Relaxed structures: Na4LiI5

Films of Na4LiI5 with (100) faces were cut to different thicknesses. Each has the bulk's composition, and bare surfaces. Indices refer to the conventional cell of the ordered crystal (Immm). On the cubic axes of the simpler crystal in which Li and Na aren't told apart, (100) is of the type {110}. The in-plane lattice was held at the bulk's, and all atoms relaxed.

Na4LiI5 (Immm), relaxed in r2SCAN+D4:
{"group": "Immm", "cell": {"a": 4.469, "b": 6.369, "c": 22.47}, "sites": [["I", "2d", 0, 0.5, 0], ["I", "4j", 0, 0.5, 0.2007], ["I", "4j", 0, 0.5, 0.4067], ["Li", "2a", 0, 0, 0], ["Na", "4i", 0, 0, 0.1968], ["Na", "4i", 0, 0, 0.4008]]}

The (100) surface of Na4LiI5 (Immm), 4.4 Å film, relaxed in HSE06:
20
Lattice="22.649 0 0 0 6.4225 0 0 0 15.2179" pbc="T T F"
I 2.211 0 6.33
I 6.739 0 6.326
I 15.91 0 6.326
I 20.438 0 6.33
I 11.325 0 6.452
Na 2.307 3.211 6.899
Na 6.841 3.211 6.853
Na 15.808 3.211 6.853
Na 20.342 3.211 6.899
Li 11.325 3.211 7.377
Li 0 0 7.84
Na 9.017 0 8.318
Na 13.632 0 8.318
Na 4.483 0 8.365
Na 18.166 0 8.365
I 0 3.211 8.765
I 4.586 3.211 8.892
I 9.113 3.211 8.887
I 13.536 3.211 8.887
I 18.063 3.211 8.892

The (100) surface of Na4LiI5 (Immm), 4.4 Å film, relaxed in PBEsol:
20
Lattice="22.3701 0 0 0 6.3322 0 0 0 15.2179" pbc="T T F"
I 6.646 0 6.321
I 15.724 0 6.321
I 2.179 0 6.356
I 11.185 0 6.439
I 20.191 0 6.356
Na 6.754 3.166 6.825
Na 15.616 3.166 6.825
Na 2.282 3.166 6.889
Na 20.088 3.166 6.889
Li 11.185 3.166 7.296
Li 0 0 7.921
Na 8.903 0 8.329
Na 13.467 0 8.329
Na 4.431 0 8.392
Na 17.939 0 8.392
I 0 3.166 8.779
I 4.539 3.166 8.897
I 9.006 3.166 8.862
I 13.364 3.166 8.862
I 17.831 3.166 8.897

The (100) surface of Na4LiI5 (Immm), 4.4 Å film, relaxed in r2SCAN:
20
Lattice="22.5829 0 0 0 6.4023 0 0 0 15.2179" pbc="T T F"
I 2.211 0 6.341
I 6.72 0 6.326
I 15.863 0 6.326
I 20.372 0 6.341
I 11.291 0 6.437
Na 6.815 3.201 6.831
Na 15.768 3.201 6.831
Na 2.298 3.201 6.886
Na 20.285 3.201 6.886
Li 11.291 3.201 7.325
Li 0 0 7.893
Na 8.993 0 8.332
Na 13.59 0 8.332
Na 4.476 0 8.387
Na 18.106 0 8.387
I 0 3.201 8.781
I 4.571 3.201 8.892
I 9.08 3.201 8.876
I 13.503 3.201 8.876
I 18.012 3.201 8.892

The (100) surface of Na4LiI5 (Immm), 4.4 Å film, relaxed in r2SCAN+D4:
20
Lattice="22.474 0 0 0 6.3691 0 0 0 15.2179" pbc="T T F"
I 2.204 0 6.324
I 6.691 0 6.326
I 15.783 0 6.326
I 20.27 0 6.324
I 11.237 0 6.45
Na 6.787 3.185 6.828
Na 15.687 3.185 6.828
Na 2.291 3.185 6.865
Na 20.183 3.185 6.865
Li 11.237 3.185 7.331
Li 0 0 7.887
Na 4.45 0 8.39
Na 8.946 0 8.353
Na 13.528 0 8.353
Na 18.024 0 8.39
I 0 3.185 8.768
I 4.546 3.185 8.892
I 9.033 3.185 8.893
I 13.441 3.185 8.893
I 17.928 3.185 8.892

The (100) surface of Na4LiI5 (Immm), 6.7 Å film, relaxed in HSE06:
30
Lattice="22.649 0 0 0 6.4225 0 0 0 17.4357" pbc="T T F"
I 6.796 0 6.404
I 15.853 0 6.404
I 2.152 0 6.525
I 11.325 0 6.467
I 20.497 0 6.525
Na 6.851 3.211 6.565
Na 15.798 3.211 6.565
Na 2.261 3.211 6.656
Na 20.388 3.211 6.656
Li 11.325 3.211 6.981
Li 0 0 8.718
Na 4.509 0 8.718
Na 9.072 0 8.718
Na 13.577 0 8.718
Na 18.14 0 8.718
I 0 3.211 8.718
I 4.604 3.211 8.718
I 9.175 3.211 8.718
I 13.474 3.211 8.718
I 18.045 3.211 8.718
Li 11.325 3.211 10.455
Na 2.261 3.211 10.78
Na 20.388 3.211 10.78
I 2.152 0 10.911
I 20.497 0 10.911
Na 6.851 3.211 10.871
Na 15.798 3.211 10.871
I 6.796 0 11.032
I 11.325 0 10.969
I 15.853 0 11.032

The (100) surface of Na4LiI5 (Immm), 6.7 Å film, relaxed in PBEsol:
30
Lattice="22.3701 0 0 0 6.3322 0 0 0 17.4357" pbc="T T F"
I 6.709 0 6.424
I 15.661 0 6.424
I 11.185 0 6.49
I 2.116 0 6.552
I 20.254 0 6.552
Na 6.772 3.166 6.564
Na 15.598 3.166 6.564
Na 2.238 3.166 6.657
Na 20.132 3.166 6.657
Li 11.185 3.166 6.972
Li 0 0 8.718
Na 4.452 0 8.718
Na 8.948 0 8.718
Na 13.422 0 8.718
Na 17.918 0 8.718
I 0 3.166 8.718
I 4.554 3.166 8.718
I 9.053 3.166 8.718
I 13.317 3.166 8.718
I 17.816 3.166 8.718
Li 11.185 3.166 10.464
Na 2.238 3.166 10.778
Na 20.132 3.166 10.778
I 2.116 0 10.884
I 11.185 0 10.946
I 20.254 0 10.884
Na 6.772 3.166 10.872
Na 15.598 3.166 10.872
I 6.709 0 11.011
I 15.661 0 11.011

The (100) surface of Na4LiI5 (Immm), 6.7 Å film, relaxed in r2SCAN:
30
Lattice="22.5829 0 0 0 6.4023 0 0 0 17.4357" pbc="T T F"
I 6.777 0 6.409
I 15.806 0 6.409
I 2.161 0 6.515
I 11.291 0 6.464
I 20.422 0 6.515
Na 2.258 3.201 6.646
Na 6.827 3.201 6.564
Na 15.756 3.201 6.564
Na 20.325 3.201 6.646
Li 11.291 3.201 6.955
Li 0 0 8.718
Na 4.5 0 8.718
Na 9.039 0 8.718
Na 13.544 0 8.718
Na 18.083 0 8.718
I 0 3.201 8.718
I 4.583 3.201 8.718
I 9.133 3.201 8.718
I 13.45 3.201 8.718
I 17.999 3.201 8.718
Li 11.291 3.201 10.481
Na 2.258 3.201 10.79
Na 20.325 3.201 10.79
I 2.161 0 10.921
I 20.422 0 10.921
Na 6.827 3.201 10.872
Na 15.756 3.201 10.872
I 6.777 0 11.027
I 11.291 0 10.972
I 15.806 0 11.027

The (100) surface of Na4LiI5 (Immm), 6.7 Å film, relaxed in r2SCAN+D4:
30
Lattice="22.474 0 0 0 6.3691 0 0 0 17.4357" pbc="T T F"
I 6.744 0 6.41
I 15.73 0 6.41
I 2.151 0 6.517
I 11.237 0 6.457
I 20.323 0 6.517
Na 2.247 3.185 6.642
Na 6.796 3.185 6.564
Na 15.678 3.185 6.564
Na 20.227 3.185 6.642
Li 11.237 3.185 6.93
Li 0 0 8.718
Na 4.479 0 8.718
Na 8.995 0 8.718
Na 13.479 0 8.718
Na 17.995 0 8.718
I 0 3.185 8.718
I 4.561 3.185 8.718
I 9.091 3.185 8.718
I 13.383 3.185 8.718
I 17.913 3.185 8.718
Li 11.237 3.185 10.505
Na 2.247 3.185 10.794
Na 20.227 3.185 10.794
I 2.151 0 10.919
I 20.323 0 10.919
Na 6.796 3.185 10.871
Na 15.678 3.185 10.871
I 6.744 0 11.025
I 11.237 0 10.979
I 15.73 0 11.025

The (100) surface of Na4LiI5 (Immm), 8.9 Å film, relaxed in r2SCAN+D4:
40
Lattice="22.474 0 0 0 6.3691 0 0 0 19.6536" pbc="T T F"
I 6.748 0 6.322
I 15.726 0 6.322
I 2.163 0 6.363
I 20.311 0 6.363
I 11.237 0 6.459
Na 2.269 3.185 6.669
Na 6.865 3.185 6.678
Na 15.609 3.185 6.678
Na 20.205 3.185 6.669
Li 11.237 3.185 7.186
Li 0 0 8.165
Na 4.499 0 8.465
Na 8.985 0 8.542
Na 13.489 0 8.542
Na 17.976 0 8.465
I 0 3.185 8.685
I 4.538 3.185 8.733
I 17.936 3.185 8.733
I 9.065 3.185 8.843
I 13.409 3.185 8.843
I 2.172 0 10.811
I 20.302 0 10.811
I 6.699 0 10.92
I 15.775 0 10.92
I 11.237 0 10.968
Na 2.252 3.185 11.111
Na 20.222 3.185 11.111
Na 6.738 3.185 11.188
Na 15.736 3.185 11.188
Li 11.237 3.185 11.489
Li 0 0 12.467
Na 4.372 0 12.976
Na 8.968 0 12.985
Na 13.506 0 12.985
Na 18.102 0 12.976
I 0 3.185 13.194
I 4.489 3.185 13.331
I 9.074 3.185 13.291
I 13.4 3.185 13.291
I 17.985 3.185 13.331
